Relaxed structures: β-Ga2O3/β-Al1.25Ga0.75O3 on β-AlGaO3(010)

Each layer is strained to the substrate's lattice, and an alloy is one ordered cell. In a superlattice, the layers' middles were held while the interfaces relaxed.

A superlattice of the two layers (Al18Ga38O84), relaxed in r2SCAN:
140
Lattice="5.714 0 0 -2.8961 11.6772 0 0 0 21.0291" pbc="T T T"
Al 4.278 1.061 -0.001
O 0.133 1.874 0.024
O 2.755 2.021 0.01
O 0.121 9.681 0.016
O 2.645 9.759 0.028
O 1.491 0.016 1.443
O 4.242 0.063 1.461
Al 1.351 1.855 1.47
O 1.561 3.766 1.459
O 4.07 3.915 1.455
Ga -0.024 4.756 1.454
Ga 2.825 6.88 1.456
O -1.293 7.773 1.515
O 1.268 7.9 1.504
Al 1.454 9.851 1.475
Al 4.29 1.051 2.933
O 0.156 1.864 2.933
O 2.745 2.011 2.931
Al 2.914 3.941 2.933
O 2.78 5.8 2.934
O 0.032 5.851 2.923
Al -0.079 7.714 2.944
O 0.12 9.656 2.936
O 2.613 9.8 2.939
Ga -1.475 10.621 2.921
O 1.49 0.009 4.402
O 4.24 0.063 4.402
Al 1.343 1.848 4.402
O 1.559 3.764 4.402
O 4.082 3.907 4.402
Ga -0.02 4.771 4.402
Ga 2.843 6.9 4.402
O -1.259 7.776 4.402
O 1.258 7.899 4.402
Al 1.45 9.852 4.402
Al 4.286 1.056 5.87
O 0.153 1.864 5.87
O 2.742 2.011 5.87
Al 2.915 3.94 5.87
O 2.787 5.806 5.87
O 0.035 5.861 5.87
Al -0.08 7.719 5.87
O 0.12 9.652 5.87
O 2.611 9.785 5.87
Ga -1.479 10.612 5.87
O 4.233 0.05 7.327
Al 1.348 1.846 7.325
O 1.56 3.768 7.334
O 4.082 3.922 7.335
Ga -0.017 4.778 7.346
Ga 2.844 6.897 7.343
O -1.259 7.772 7.335
O 1.258 7.895 7.335
Al 1.451 9.847 7.336
O 1.487 0 7.353
Al 4.272 1.04 8.79
O 0.121 1.867 8.757
O 2.757 2.017 8.771
Al 2.917 3.949 8.799
O 2.793 5.812 8.822
O 0.036 5.868 8.821
Al -0.08 7.721 8.799
O 0.119 9.644 8.807
O 2.609 9.774 8.807
Ga -1.481 10.598 8.825
O 4.241 0.026 10.244
O 1.565 3.817 10.246
O -1.281 7.779 10.247
Ga 1.312 1.855 10.283
O 4.107 3.899 10.255
Ga -0.017 4.79 10.299
Ga 2.832 6.903 10.295
O 1.266 7.901 10.257
Al 1.455 9.828 10.284
O -1.42 11.637 10.328
Ga 4.268 1.021 11.792
O 0.125 1.947 11.816
O 2.704 2.012 11.819
Ga 2.953 3.971 11.808
O 0.023 5.799 11.827
O 2.802 5.886 11.822
Ga -0.12 7.708 11.799
O 0.123 9.674 11.763
O 2.632 9.754 11.755
Ga -1.476 10.606 11.828
O 4.242 0.038 13.345
Ga 1.32 1.862 13.342
O 1.564 3.824 13.345
O 4.125 3.896 13.349
O -1.308 7.807 13.338
O 1.258 7.859 13.341
Ga 1.499 9.813 13.335
O -1.44 11.625 13.349
Ga -0.007 4.786 13.353
Ga 2.832 6.889 13.352
Ga 4.277 1.046 14.882
O 0.141 1.947 14.882
O 2.704 2.012 14.882
Ga 2.944 3.973 14.882
O 0.016 5.795 14.882
O 2.802 5.882 14.882
Ga -0.126 7.704 14.882
O 0.113 9.665 14.882
O 2.677 9.73 14.882
Ga -1.459 10.631 14.882
O 4.25 0.043 16.419
Ga 1.322 1.865 16.419
O 1.561 3.827 16.419
O 4.125 3.892 16.419
Ga -0.011 4.793 16.419
Ga 2.829 6.885 16.419
O -1.307 7.785 16.419
O 1.256 7.85 16.419
Ga 1.496 9.812 16.419
O -1.432 11.634 16.419
O 2.794 5.869 17.946
Ga -1.458 10.623 17.941
Ga 4.276 1.039 17.969
O 0.137 1.954 17.961
O 2.703 2.011 17.955
Ga 2.952 3.961 17.964
O 0.011 5.787 17.957
Ga -0.122 7.703 17.961
O 0.117 9.669 17.959
O 2.666 9.748 17.961
O 4.252 0.091 19.546
Ga 1.312 1.855 19.51
O 1.567 3.809 19.545
O 4.093 3.893 19.535
Ga -0.023 4.764 19.481
Ga 2.823 6.865 19.485
O -1.321 7.797 19.484
O 1.261 7.862 19.485
Ga 1.494 9.84 19.501
O -1.423 11.631 19.464
Al 2.913 3.945 21.006
O 0.026 5.803 20.982
O 2.794 5.815 20.986
Ga -0.119 7.708 21.008
Ga -1.473 10.629 20.992
